Relaxed surfaces of TiB (Immm)

Miller indices refer to the conventional cell with roughly a = 3.3 Å, b = 3.1 Å, c = 21.9 Å. A slab's termination, or an adsorbate's site, needn't be the most stable one. Unless it was free, the lattice is the bulk crystal's, which may come from another functional.

A (001) slab (5 B and 5 Ti atoms), relaxed in r2SCAN:
10
Lattice="3.0506 0 0 0 3.2577 0 0 0 23.9149" pbc="T T F"
Ti 0 1.629 7.432
B 1.525 0 8.109
B 0 0 9.048
Ti 1.525 1.629 9.788
Ti 0 0 11.957
B 1.525 1.629 11.957
Ti 1.525 1.629 14.126
B 0 0 14.866
B 1.525 0 15.806
Ti 0 1.629 16.483

A (112) slab (25 B and 25 Ti atoms), relaxed in r2SCAN:
50
Lattice="4.463 0 0 -0.1463 11.2234 0 0 0 24.5813" pbc="T T F"
B -0.087 8.443 7.525
Ti 2.099 9.065 7.524
B 1.06 4.091 7.713
Ti 3.291 4.729 7.758
B 2.144 11.193 7.858
Ti -0.087 11.115 7.978
Ti 1.005 6.507 8.122
B 3.295 7.256 8.265
Ti 2.22 2.124 8.367
B 0.027 2.916 8.484
B 2.228 7.933 9.552
Ti -0.012 8.672 9.746
B 3.421 3.59 9.764
Ti 1.183 4.332 9.963
B 0.006 10.804 10.115
Ti 2.237 10.802 10.097
Ti 3.413 6.06 10.278
B 1.172 6.776 10.436
Ti 0.158 1.708 10.5
B 2.375 2.416 10.657
B 0.143 7.498 11.742
Ti 2.379 8.204 11.879
B 1.339 3.13 11.953
Ti 3.571 3.859 12.106
Ti 0.146 10.34 12.291
B 2.378 10.34 12.291
Ti 1.33 5.597 12.475
B 3.563 6.327 12.628
Ti 2.523 1.253 12.702
B 0.296 1.959 12.839
B 2.527 7.041 13.925
B 3.73 2.68 14.146
Ti 0.281 7.748 14.081
Ti 1.489 3.396 14.304
B 0.286 9.875 14.466
Ti 2.519 9.878 14.484
Ti 3.719 5.124 14.619
Ti 0.451 0.785 14.835
B 1.481 5.867 14.818
B 2.674 1.523 15.029
B 0.412 6.54 16.097
Ti 2.681 7.332 16.214
B 1.607 2.2 16.317
Ti 3.897 2.949 16.459
Ti 0.38 9.564 16.603
B 2.611 9.487 16.723
Ti 1.611 4.727 16.823
B 3.842 5.365 16.869
Ti 2.803 0.391 17.057
B 0.526 1.014 17.056

A (114) slab (50 B and 50 Ti atoms), relaxed in r2SCAN:
100
Lattice="4.463 0 0 -0.5852 23.7352 0 0 0 25.02" pbc="T T F"
Ti 0.072 0.343 7.551
B 1.096 4.062 7.912
B 2.891 15.652 7.885
Ti 0.645 16.298 8.016
Ti 3.332 4.677 8.079
Ti 2.224 2.055 8.256
B 1.51 12.608 8.308
Ti 3.945 13.578 8.353
B 1.811 20.113 8.351
B 0.041 2.738 8.452
B 0.044 8.424 8.534
B 1.766 14.377 8.465
Ti -0.494 20.777 8.527
Ti 2.235 9.067 8.642
Ti 2.884 18.087 8.63
Ti 1.082 6.398 8.748
B 2.417 11.339 8.869
B 0.713 18.846 8.876
B 3.377 7.128 9.033
B -0.438 22.856 9.206
Ti 1.792 22.874 9.318
Ti 0.135 10.988 9.409
B 3.443 3.202 9.853
B 0.803 14.956 9.867
Ti 3.041 15.631 10.131
Ti 0.163 1.166 10.189
Ti 1.191 3.89 10.16
B -0.348 19.283 10.255
B 2.302 7.545 10.423
Ti 2.075 12.997 10.441
B 2.374 1.891 10.51
B -0.19 13.702 10.625
Ti 1.887 20.02 10.58
Ti 0.843 17.326 10.672
Ti 3.453 5.554 10.781
Ti 0.071 8.242 10.755
B 3.067 18.008 10.933
B 1.222 6.236 11.071
Ti -0.349 22.059 11.404
B 1.885 22.057 11.391
B 0.104 10.282 11.486
Ti 2.323 10.196 11.565
B 1.325 2.321 11.893
B 3.278 14.205 12.003
Ti 2.49 0.314 12.247
Ti 3.566 3.014 12.175
Ti 1.046 14.88 12.217
B 2.048 18.514 12.318
Ti 0.047 12.228 12.415
B 0.263 0.995 12.53
B 0.176 6.695 12.49
Ti -0.193 19.197 12.605
B 2.269 12.911 12.702
Ti 1.335 4.676 12.845
Ti 2.412 7.375 12.773
Ti 3.271 16.545 12.803
B 1.038 17.22 13.017
B 3.577 5.368 13.127
B -0.25 21.143 13.534
Ti 1.994 21.229 13.455
Ti 0.203 9.366 13.616
B 2.431 9.368 13.629
B 3.68 1.454 13.949
B 1.25 13.417 14.086
Ti 1.448 2.136 14.238
Ti 3.474 14.099 14.348
Ti -0.217 23.182 14.265
Ti 2.43 11.404 14.44
B 0.044 17.723 14.395
B 2.528 5.799 14.51
B 2.6 0.145 14.597
Ti 2.242 18.428 14.579
Ti 0.276 6.524 14.831
B 0.201 12.142 14.765
Ti 3.711 3.799 14.86
Ti 1.276 15.794 14.889
B 1.459 4.487 15.167
B 3.513 16.469 15.153
Ti -0.281 20.437 15.611
Ti 2.525 8.551 15.702
B 0.292 8.569 15.814
B 1.525 0.561 15.987
B 3.604 12.579 16.144
B 1.899 20.086 16.151
Ti 3.82 1.291 16.272
Ti 1.433 13.338 16.39
Ti 2.082 22.358 16.378
Ti 0.348 10.648 16.493
B -0.19 23.001 16.486
B 0.398 4.951 16.568
B 2.551 17.048 16.555
B 2.506 11.312 16.669
Ti 0.372 17.847 16.667
B 2.807 18.817 16.712
Ti 2.678 5.634 16.764
Ti 1.57 3.013 16.941
Ti 3.671 15.126 17.004
B 3.806 3.627 17.108
B 1.426 15.773 17.135
Ti 0.367 7.347 17.469

A (114) slab (25 B and 25 Ti atoms), relaxed in r2SCAN:
50
Lattice="4.463 0 0 1.9389 11.8676 0 0 0 25.1339" pbc="T T F"
B 1.971 9.293 7.548
Ti 4.157 9.884 7.675
Ti 3.059 7.338 7.752
B 5.374 8.048 8.08
B 2.301 0.023 8.382
Ti 2.003 11.8 8.507
B 1.059 4.029 9.002
Ti 3.282 4.644 9.161
Ti 2.223 1.999 9.285
B 4.298 8.357 9.428
B 4.495 2.721 9.545
Ti 1.047 6.342 9.694
Ti 2.093 9.05 9.785
B 3.26 7.01 10.018
B 2.092 11.073 10.535
Ti 4.326 11.078 10.515
B 3.424 3.176 10.922
Ti 4.624 1.197 11.329
Ti 1.18 3.858 11.251
B 2.222 7.468 11.448
B 2.38 1.853 11.596
Ti 4.46 8.169 11.739
Ti 3.401 5.506 11.861
B 1.175 6.195 12.123
Ti 2.232 10.196 12.567
B 4.463 10.196 12.567
B 1.349 2.33 13.011
Ti 3.586 3.019 13.273
Ti 2.527 0.356 13.394
B 4.607 6.672 13.538
B 0.302 1.057 13.686
Ti 2.363 7.329 13.805
Ti 1.344 4.667 13.883
B 3.564 5.349 14.212
B 2.371 9.32 14.599
Ti 4.6 9.314 14.619
B 3.727 1.515 15.116
Ti 2.37 11.343 15.349
Ti 1.477 2.184 15.44
B 2.492 5.804 15.589
B 2.69 0.168 15.706
Ti 4.764 6.526 15.849
Ti 3.705 3.881 15.973
B 1.465 4.496 16.132
Ti 2.46 8.593 16.627
B 4.686 8.502 16.752
B 1.613 0.477 17.054
Ti 3.928 1.187 17.382
Ti 4.769 10.509 17.459
B 2.492 11.1 17.585

A (116) slab (30 B and 30 Ti atoms), relaxed in r2SCAN with the first 24 atoms held:
60
Lattice="4.463 0 0 -0.4389 12.8698 0 0 0 25.7226" pbc="T T F"
Ti 1.189 3.36 10.693
B 2.378 1.325 10.76
Ti -0.146 10.558 11.157
B 2.085 10.558 11.157
Ti 3.42 4.886 11.62
B 2.232 6.922 11.554
Ti 0 7.544 11.931
B 1.189 5.516 12.002
B 1.335 1.575 12.214
Ti 2.085 12.417 12.285
Ti 3.567 2.204 12.596
B 0.293 0.169 12.663
B 0 9.402 13.06
Ti 2.232 9.402 13.06
Ti 1.335 3.731 13.523
B 0.146 5.766 13.457
Ti 2.378 6.388 13.834
B 3.567 4.36 13.906
B 3.713 0.419 14.117
Ti 0 11.261 14.188
Ti 1.482 1.049 14.5
B 2.232 11.883 14.566
Ti 0.146 8.247 14.963
B 2.378 8.247 14.963
B 1.869 12.85 7.373
Ti 0.079 0.26 7.536
Ti 3.071 7.274 7.854
B 1.992 9.21 7.924
Ti -0.302 9.83 8.121
B 0.9 7.945 8.264
Ti 2.252 1.834 8.496
B 1.079 3.884 8.529
Ti 3.3 4.44 8.814
B 0.043 2.47 8.852
Ti 1.974 11.647 9.179
B -0.259 11.712 9.178
Ti 1.052 6.033 9.626
B -0.16 8.075 9.656
B 3.267 6.662 10.053
Ti 2.095 8.697 10.092
B 3.436 2.72 10.306
Ti 0.156 0.684 10.388
Ti 3.707 2.552 15.371
B 2.528 4.6 15.356
B 1.493 3.201 15.805
Ti 0.279 5.241 15.775
Ti 2.362 10.105 16.004
B 1.187 12.136 16.069
B 0.153 10.719 16.454
Ti 3.402 12.751 16.495
Ti 2.461 7.224 16.828
B 0.206 6.961 17.078
B 0.416 3.39 17.188
Ti 1.625 1.5 17.305
Ti 2.741 4.14 17.549
B 3.815 2.092 17.571
B 3.543 10.83 17.84
Ti 0.285 8.938 17.969
B 2.473 9.521 18.183
Ti 1.389 11.477 18.262

A (219) slab (45 B and 45 Ti atoms), relaxed in r2SCAN with the first 32 atoms held:
90
Lattice="6.9165 0 0 1.7351 12.7599 0 0 0 25.7115" pbc="T T F"
Ti 2.691 12.086 10.929
B 6.917 9.483 11.066
Ti 4.225 6.881 11.203
Ti 2.302 1.788 11.543
B 6.338 5.89 11.454
B 4.993 4.69 11.582
Ti 2.113 9.119 11.685
B 4.414 0.788 11.789
Ti 7.105 3.691 11.828
B 4.804 12.349 11.917
Ti 6.917 11.358 12.168
B 4.225 8.755 12.305
Ti 1.534 6.153 12.442
B 3.647 5.161 12.692
Ti 6.527 1.06 12.782
B 2.302 3.962 12.821
Ti 6.338 8.391 12.924
B 1.723 0.06 13.027
Ti 4.414 2.963 13.067
B 2.113 11.621 13.156
Ti 4.225 10.63 13.407
B 1.534 8.027 13.544
Ti 5.76 5.425 13.68
B 0.956 4.433 13.931
Ti 3.836 0.332 14.02
B 6.527 3.234 14.06
Ti 3.647 7.663 14.163
Ti 1.723 2.235 14.306
B 7.684 12.092 14.266
B 6.338 10.893 14.395
Ti 1.534 9.902 14.645
B 5.76 7.299 14.782
Ti 5.538 8.998 7.622
Ti 3.552 3.941 7.925
B 7.493 8.059 7.91
B 6.496 12.085 7.878
B 6.212 6.972 8.023
Ti 1.236 5.895 8.145
B 5.576 2.938 8.215
Ti 3.334 11.499 8.23
B 4.298 1.844 8.335
B 5.423 11 8.431
Ti 6.271 0.785 8.501
Ti 2.668 8.293 8.745
B 4.747 7.299 8.832
Ti 0.79 3.208 9.041
B 3.414 6.149 9.065
B 2.87 2.199 9.221
Ti 7.505 10.545 9.239
Ti 5.591 5.127 9.328
B 1.516 1.012 9.417
Ti 3.681 0.053 9.716
B 2.698 10.219 9.759
Ti 6.924 7.603 10.074
B 2.111 6.596 10.205
B 0.761 5.403 10.331
Ti 4.991 2.531 10.395
Ti 4.818 9.896 10.43
B 7.111 1.517 10.553
Ti 2.879 4.414 10.562
B 5.769 0.336 10.709
Ti 3.067 4.714 14.91
B 5.178 3.69 15.148
B 3.838 2.521 15.306
Ti 2.888 12.368 15.28
Ti 5.952 1.478 15.439
Ti 7.844 6.872 15.377
B 4.998 11.381 15.515
B 3.648 10.188 15.639
Ti 5.746 9.185 15.765
Ti 7.261 3.961 16.15
B 3.011 6.556 16.114
B 2.536 3.016 16.441
Ti 7.077 11.641 16.518
B 1.176 1.807 16.608
Ti 5.151 6.317 16.6
Ti 3.253 0.831 16.81
B 2.346 10.632 16.777
B 7.935 9.492 17.025
Ti 3.093 8.488 17.095
Ti 4.753 3.284 17.33
B 7.15 5.723 17.43
B 6.664 2.144 17.479
B 5.37 1.09 17.613
Ti 2.331 5.289 17.648
Ti 4.521 10.877 17.702
B 6.462 9.801 17.82
Ti 0.467 0.09 17.907
B 5.187 8.707 17.929
Ti 7.155 7.745 18.183

A (103) slab (40 B and 40 Ti atoms), relaxed in r2SCAN with the first 32 atoms held:
80
Lattice="6.1013 0 0 1.5253 12.0368 0 0 0 26.2267" pbc="T T F"
Ti 1.525 3.971 10.933
Ti 4.576 3.971 10.933
B 1.525 10.707 11.505
B 4.576 10.707 11.505
B 1.525 6.182 11.733
B 4.576 6.182 11.733
B 1.525 1.984 11.816
B 4.576 1.984 11.816
B 3.051 9.822 11.898
B 6.101 9.822 11.898
B 3.051 5.297 12.126
B 6.101 5.297 12.126
Ti 3.051 12.033 12.698
Ti 6.101 12.033 12.698
Ti 3.051 7.517 12.922
Ti 6.101 7.517 12.922
Ti 3.051 2.645 13.304
Ti 6.101 2.645 13.304
Ti 1.525 9.81 13.686
Ti 4.576 9.81 13.686
Ti 1.525 5.293 13.91
Ti 4.576 5.293 13.91
B 1.525 12.03 14.482
B 4.576 12.03 14.482
B 1.525 7.505 14.71
B 4.576 7.505 14.71
B 1.525 3.306 14.793
B 4.576 3.306 14.793
B 3.051 11.145 14.876
B 6.101 11.145 14.876
B 3.051 6.619 15.103
B 6.101 6.619 15.103
Ti 1.526 11.928 7.629
Ti 4.575 11.93 7.629
Ti 1.527 7.169 7.884
Ti 4.575 7.17 7.884
Ti 1.526 2.701 8.037
Ti 4.575 2.7 8.037
B 1.525 9.401 8.587
B 4.576 9.401 8.588
B 1.525 0.693 8.816
B 4.576 0.692 8.816
B 1.525 4.857 8.8
B 4.576 4.858 8.801
B 3.051 8.592 8.773
B 6.101 8.593 8.771
B 3.051 4.061 8.983
B 6.101 4.06 8.983
Ti 3.051 10.742 9.747
Ti 6.101 10.741 9.748
Ti 3.05 6.235 9.936
Ti 6.102 6.235 9.936
Ti 3.05 1.303 10.34
Ti 6.101 1.303 10.341
Ti 1.525 8.491 10.706
Ti 4.576 8.489 10.707
Ti 4.576 1.322 15.63
Ti 1.526 1.333 15.675
Ti 3.057 8.849 15.847
Ti 6.095 8.847 15.844
Ti 3.042 4.114 16.092
Ti 6.11 4.111 16.093
Ti 1.527 11.128 16.667
Ti 4.575 11.127 16.663
Ti 4.576 6.5 17.013
Ti 1.524 6.619 16.974
B 3.051 1.214 17.716
B 6.1 1.221 17.708
B 1.524 0.444 17.814
B 4.577 0.527 17.801
B 1.527 8.813 17.82
B 4.576 8.796 17.792
B 3.054 8.088 17.933
B 6.101 8.106 17.939
Ti 4.574 2.926 17.99
B 0.707 4.789 18.068
B 2.349 4.789 18.069
Ti 1.526 2.698 18.375
Ti 3.063 10.226 18.704
Ti 6.092 10.266 18.702

A (011) slab (40 B and 40 Ti atoms), relaxed in r2SCAN:
80
Lattice="3.2577 0 0 0 22.2112 0 0 0 26.7869" pbc="T T F"
Ti 0 0.502 7.465
B 1.629 14.359 7.838
B 0 2.825 7.919
Ti 0 15.8 7.939
Ti 1.629 4.397 7.959
B 1.629 6.953 8.417
Ti 0 8.502 8.464
B 0 18.188 8.502
Ti 1.629 19.712 8.502
B 1.629 21.957 8.6
B 0 10.768 8.857
Ti 0 13.125 9.004
Ti 1.629 1.886 9.274
B 0 3.621 9.441
B 1.629 14.859 9.441
Ti 0 6.041 9.74
Ti 1.629 17.254 9.815
B 1.629 7.765 9.958
B 0 18.997 10.041
Ti 1.629 10.604 10.257
Ti 0 21.703 10.305
B 1.629 13.591 10.698
B 0 2.456 10.836
Ti 1.629 4.132 11.047
Ti 0 15.281 11.02
B 1.629 6.617 11.338
B 0 17.799 11.409
Ti 0 8.296 11.54
Ti 1.629 19.467 11.649
B 0 10.46 11.813
B 1.629 21.61 11.854
Ti 0 12.62 12.098
Ti 1.629 1.522 12.229
B 1.629 14.283 12.372
B 0 3.192 12.45
Ti 0 5.694 12.751
Ti 1.629 16.833 12.805
B 1.629 7.385 12.966
B 0 18.525 13.062
Ti 1.629 10.261 13.359
Ti 0 21.379 13.428
B 1.629 13.116 13.725
B 0 2.044 13.821
Ti 1.629 3.736 14.036
Ti 0 14.808 13.982
B 1.629 6.237 14.337
B 0 17.358 14.415
Ti 0 7.908 14.558
Ti 1.629 19.021 14.689
B 0 10.031 14.933
B 1.629 21.18 14.974
Ti 0 12.174 15.138
Ti 1.629 1.133 15.247
B 0 2.812 15.449
B 1.629 13.841 15.378
Ti 0 5.298 15.74
Ti 1.629 16.36 15.767
B 1.629 6.974 15.951
B 0 18.05 16.089
Ti 1.629 9.938 16.482
Ti 0 21.037 16.53
B 1.629 12.644 16.746
B 0 1.664 16.829
Ti 1.629 3.388 17.047
Ti 0 14.387 16.972
B 1.629 5.808 17.346
B 0 16.782 17.346
Ti 0 7.543 17.513
Ti 1.629 18.516 17.783
B 1.629 20.872 17.93
B 0 9.684 18.187
Ti 1.629 0.928 18.323
Ti 0 11.929 18.285
B 1.629 13.453 18.285
B 0 2.477 18.37
Ti 0 5.032 18.828
Ti 1.629 15.84 18.848
B 1.629 6.604 18.868
B 0 17.282 18.949
Ti 1.629 8.928 19.322

A (107) slab (50 B and 50 Ti atoms), relaxed in r2SCAN with the first 36 atoms held:
100
Lattice="6.1013 0 0 1.5253 15.8432 0 0 0 25.402" pbc="T T F"
B 3.051 3.778 10.659
B 6.101 3.778 10.659
B 3.051 9.982 11.266
B 6.101 9.982 11.266
B 1.525 0.343 11.874
B 4.576 0.343 11.874
Ti 3.051 13.836 11.963
Ti 6.101 13.836 11.963
B 1.525 6.795 12.224
B 4.576 6.795 12.224
Ti 1.525 4.439 12.32
Ti 4.576 4.439 12.32
Ti 1.525 11.154 12.397
Ti 4.576 11.154 12.397
Ti 3.051 2.027 12.474
Ti 6.101 2.027 12.474
B 1.525 15.514 12.571
B 4.576 15.514 12.571
Ti 3.051 8.473 12.831
Ti 6.101 8.473 12.831
B 3.051 6.123 12.921
B 6.101 6.123 12.921
B 3.051 12.327 13.528
B 6.101 12.327 13.528
B 1.525 2.687 14.136
B 4.576 2.687 14.136
Ti 1.525 0.337 14.225
Ti 4.576 0.337 14.225
B 1.525 9.14 14.486
B 4.576 9.14 14.486
Ti 1.525 6.783 14.582
Ti 4.576 6.783 14.582
Ti 3.051 4.371 14.736
Ti 6.101 4.371 14.736
Ti 1.525 13.499 14.659
Ti 4.576 13.499 14.659
Ti 3.051 9.205 7.517
Ti 6.1 9.205 7.518
B 3.05 11.463 7.523
B 6.102 11.463 7.523
Ti 3.049 15.652 7.842
Ti 6.102 15.653 7.841
B 1.525 2.119 7.895
B 4.576 2.119 7.895
B 1.525 10.835 7.925
B 4.576 10.836 7.918
Ti 1.525 13.153 7.902
Ti 4.576 13.154 7.901
Ti 1.527 6.354 8.144
Ti 4.575 6.354 8.144
Ti 3.051 3.78 8.269
Ti 6.101 3.78 8.272
B 3.051 1.477 8.353
B 6.101 1.478 8.352
B 3.051 7.641 8.962
B 6.102 7.639 8.96
B 3.051 13.851 9.585
B 6.101 13.851 9.584
Ti 3.051 11.508 9.753
Ti 6.103 11.508 9.753
B 1.525 4.474 9.938
B 4.576 4.474 9.938
Ti 1.527 2.105 10.121
Ti 4.574 2.104 10.121
Ti 1.525 8.779 10.167
Ti 4.576 8.777 10.169
Ti 1.525 15.528 10.188
Ti 4.576 15.529 10.186
B 1.525 13.182 10.272
B 4.576 13.182 10.271
Ti 3.05 6.149 10.585
Ti 6.101 6.15 10.584
B 3.048 2.008 14.842
B 6.106 2 14.85
Ti 3.051 10.802 15.03
Ti 6.099 10.803 15.027
B 3.051 8.464 15.198
B 6.101 8.468 15.191
B 6.104 14.661 15.791
B 3.03 14.662 15.882
Ti 4.614 2.693 16.515
B 1.539 5.013 16.527
B 4.568 5.02 16.538
Ti 1.515 2.672 16.576
Ti 3.061 0.117 16.694
Ti 6.037 0.109 16.737
B 1.521 11.489 16.845
B 4.574 11.495 16.848
B 6.107 4.434 16.938
Ti 6.099 6.705 16.944
Ti 1.523 9.171 16.874
Ti 4.576 9.171 16.876
B 3.054 4.331 16.977
Ti 3.052 6.708 16.961
B 3.048 10.846 17.251
B 6.098 10.866 17.258
Ti 3.037 13.077 17.31
Ti 6.103 13.132 17.266
B 4.508 1.139 18.028
B 3.113 1.943 17.954

A (105) slab (40 B and 40 Ti atoms), relaxed in r2SCAN with the first 30 atoms held:
80
Lattice="6.1013 0 0 1.5253 13.687 0 0 0 25.0494" pbc="T T F"
B 3.051 12.515 10.962
B 6.101 12.515 10.962
Ti 1.525 1.16 11.262
Ti 4.576 1.16 11.262
Ti 3.051 3.877 11.277
Ti 6.101 3.877 11.277
Ti 1.525 6.593 11.293
Ti 4.576 6.593 11.293
B 1.525 8.926 11.592
B 4.576 8.926 11.592
B 3.051 8.147 12.169
B 6.101 8.147 12.169
Ti 3.051 10.487 12.463
Ti 6.101 10.487 12.463
B 1.525 4.846 12.586
B 4.576 4.846 12.586
Ti 1.525 12.892 12.71
Ti 4.576 12.892 12.71
B 3.051 1.544 13.004
B 6.101 1.544 13.004
B 1.525 0.766 13.58
B 4.576 0.766 13.58
Ti 1.525 3.098 13.88
Ti 4.576 3.098 13.88
Ti 3.051 5.815 13.895
Ti 6.101 5.815 13.895
Ti 1.525 8.532 13.911
Ti 4.576 8.532 13.911
B 1.525 10.864 14.211
B 4.576 10.864 14.211
B 6.045 0.218 7.322
B 4.632 0.984 7.383
Ti 1.534 8.984 7.618
Ti 4.57 8.96 7.646
B 4.573 11.178 7.936
B 1.523 11.273 7.916
B 3.041 10.571 8.221
B 6.108 10.564 8.2
Ti 3.045 12.905 8.553
Ti 6.085 12.872 8.606
Ti 3.104 1.776 8.828
Ti 4.575 4.721 8.771
Ti 1.533 4.763 8.821
Ti 6.085 1.788 8.868
B 1.528 7.027 9.015
B 4.577 7.002 9.028
B 3.056 6.283 9.34
B 6.1 6.285 9.325
Ti 3.047 8.598 9.844
Ti 6.105 8.595 9.841
B 1.545 2.917 9.88
B 4.565 2.932 9.952
Ti 1.526 10.96 10.144
Ti 4.57 10.959 10.158
B 1.527 13.303 10.376
B 4.572 13.313 10.361
B 3.051 10.063 14.818
B 6.102 10.063 14.817
Ti 3.05 12.424 15.022
Ti 6.103 12.424 15.022
Ti 3.051 1.116 15.335
Ti 6.101 1.116 15.338
B 1.524 6.773 15.257
B 4.575 6.773 15.259
B 3.051 3.449 15.781
B 6.101 3.453 15.774
B 1.525 2.71 16.143
B 4.577 2.709 16.144
Ti 3.05 7.891 16.288
Ti 6.102 7.891 16.287
Ti 1.526 4.974 16.42
Ti 4.576 4.974 16.423
Ti 1.526 10.489 16.572
Ti 4.576 10.488 16.569
B 1.526 12.778 16.923
B 4.577 12.776 16.924
B 3.051 12.102 17.239
B 6.102 12.102 17.239
Ti 1.527 0.678 17.524
Ti 4.576 0.677 17.524

A (217) slab (40 B and 40 Ti atoms), relaxed in r2SCAN with the first 30 atoms held:
80
Lattice="6.9165 0 0 -0.956 12.0954 0 0 0 24.8961" pbc="T T F"
Ti 2.113 1.679 10.565
B 6.149 7.082 10.665
Ti 3.458 4.19 10.923
Ti 1.346 6.113 11.012
B 5.382 11.199 10.968
B 5.571 3.221 11.27
Ti 2.691 8.624 11.371
B 4.225 2.042 11.521
Ti 0.578 10.901 11.621
B 4.804 7.664 11.721
Ti 6.338 1.081 11.872
B 3.458 6.484 11.972
Ti 0.767 3.593 12.23
Ti 5.571 5.515 12.319
B 2.691 10.602 12.275
B 2.88 2.624 12.577
Ti 0 8.027 12.677
B 1.534 1.444 12.828
Ti 4.804 10.303 12.928
B 2.113 7.067 13.028
Ti 3.647 0.484 13.179
B 0.767 5.887 13.279
Ti 4.993 2.996 13.537
Ti 2.88 4.918 13.626
B 0 10.004 13.581
B 0.189 2.027 13.884
Ti 4.225 7.43 13.984
B 5.76 0.847 14.134
Ti 2.113 9.706 14.235
B 6.338 6.469 14.335
B -0.093 5.053 7.522
Ti 4.02 10.443 7.686
B 5.269 4.73 7.782
Ti 2.827 0.87 7.915
B 5.955 9.416 7.925
Ti 0.403 2.905 7.998
B 4.943 0.487 8.148
B 4.67 8.401 8.176
Ti 1.879 5.339 8.297
Ti -0.299 7.24 8.386
B 3.956 4.436 8.701
Ti 1.106 9.77 8.776
B 2.646 3.21 8.858
B 3.182 8.75 8.893
Ti 0.029 0.019 9.091
Ti 4.81 2.33 9.292
B 1.878 7.657 9.324
Ti 4.069 6.679 9.643
B 1.214 11.801 9.557
Ti 6.192 4.803 9.786
B 1.346 3.795 9.944
B -0.006 2.64 10.207
Ti 5.401 9.217 10.161
Ti 3.295 11.593 10.334
B 0.578 8.237 10.396
Ti 0.024 11.987 14.457
B 4.991 5.29 14.593
Ti 0.194 4.301 14.847
Ti 2.311 2.398 14.858
B 4.223 9.409 14.947
B 4.436 1.429 15.208
Ti 1.516 6.829 15.282
B 3.077 0.258 15.459
Ti -0.584 9.126 15.494
B 3.677 5.896 15.663
Ti 4.229 11.395 15.832
B 2.334 4.739 15.983
Ti 6.537 1.826 16.127
Ti 4.407 3.723 16.275
B 1.496 8.789 16.343
B 1.725 0.843 16.516
Ti 5.848 6.213 16.57
Ti 3.587 8.363 16.625
B -0.579 11.814 16.611
B 0.899 5.161 16.828
B 0.416 7.779 17.018
Ti 1.407 10.856 17.032
B 6.552 4.072 17.08
Ti 3.954 1.181 17.373
Ti 1.681 3.14 17.443

A (1 1 12) slab (40 B and 40 Ti atoms), relaxed in r2SCAN:
80
Lattice="4.463 0 0 1.3537 17.3062 0 0 0 30.3061" pbc="T T F"
Ti 2.506 13.635 7.57
B 4.787 14.071 8.095
B 1.396 15.446 8.192
Ti 3.582 15.932 8.596
Ti 4.919 11.933 8.868
B 2.677 12.357 9.434
B 3.727 13.803 9.502
Ti 1.489 14.239 10.1
B 2.304 0.038 10.176
Ti 2.825 10.188 10.239
Ti 1.414 17.24 10.307
B 5.061 10.605 10.778
B 1.64 12.05 10.833
Ti 3.875 12.506 11.429
Ti 0.755 8.456 11.61
B 1.523 15.639 11.725
Ti 3.748 15.599 11.678
Ti 2.234 1.26 11.968
B 2.98 8.894 12.146
B 4.022 10.324 12.192
B 4.498 1.78 12.491
B 1.075 3.186 12.591
Ti 1.791 10.794 12.778
Ti 3.11 6.737 12.936
Ti 3.293 3.643 13.006
Ti 1.651 13.895 13.103
B 3.889 13.903 13.098
Ti 1.515 16.952 13.417
B 0.891 7.192 13.523
B 1.937 8.614 13.573
B 2.388 0.118 13.996
B 3.435 1.567 13.964
Ti 1.038 4.933 14.237
Ti 4.168 9.07 14.152
Ti 1.196 2.043 14.532
B 1.796 12.154 14.465
Ti 4.026 12.163 14.471
B 3.269 5.39 14.832
Ti 3.876 15.25 14.804
B 4.309 6.858 14.91
B 1.654 15.721 15.396
Ti 2.087 7.329 15.502
B 2.694 17.19 15.474
Ti 3.414 3.23 15.774
Ti 1.937 10.416 15.835
B 4.167 10.425 15.841
Ti 3.571 0.34 16.069
Ti 1.795 13.51 16.154
B 1.175 3.706 16.342
B 2.222 5.155 16.31
B 4.027 13.965 16.733
B 5.072 15.388 16.783
Ti 4.448 5.628 16.889
B 2.074 8.676 17.208
Ti 4.312 8.685 17.203
Ti 1.316 1.63 17.301
Ti 2.853 15.843 17.37
Ti 4.172 11.785 17.528
B 3.535 2.087 17.715
B 4.574 3.493 17.816
B 1.941 12.255 18.114
B 2.983 13.686 18.16
Ti 2.375 4.013 18.338
B 4.44 6.94 18.581
Ti 2.215 6.98 18.629
Ti 5.208 14.124 18.696
Ti 2.088 10.073 18.877
B 4.323 10.529 19.473
B 5.365 11.975 19.528
Ti 4.549 5.34 19.999
B 2.305 5.235 20.13
Ti 3.138 12.392 20.067
Ti 4.474 8.341 20.206
B 2.236 8.776 20.805
B 3.286 10.222 20.872
Ti 1.044 10.646 21.438
Ti 2.381 6.648 21.71
B 4.567 7.134 22.114
B 1.176 8.508 22.211
Ti 3.457 8.944 22.736
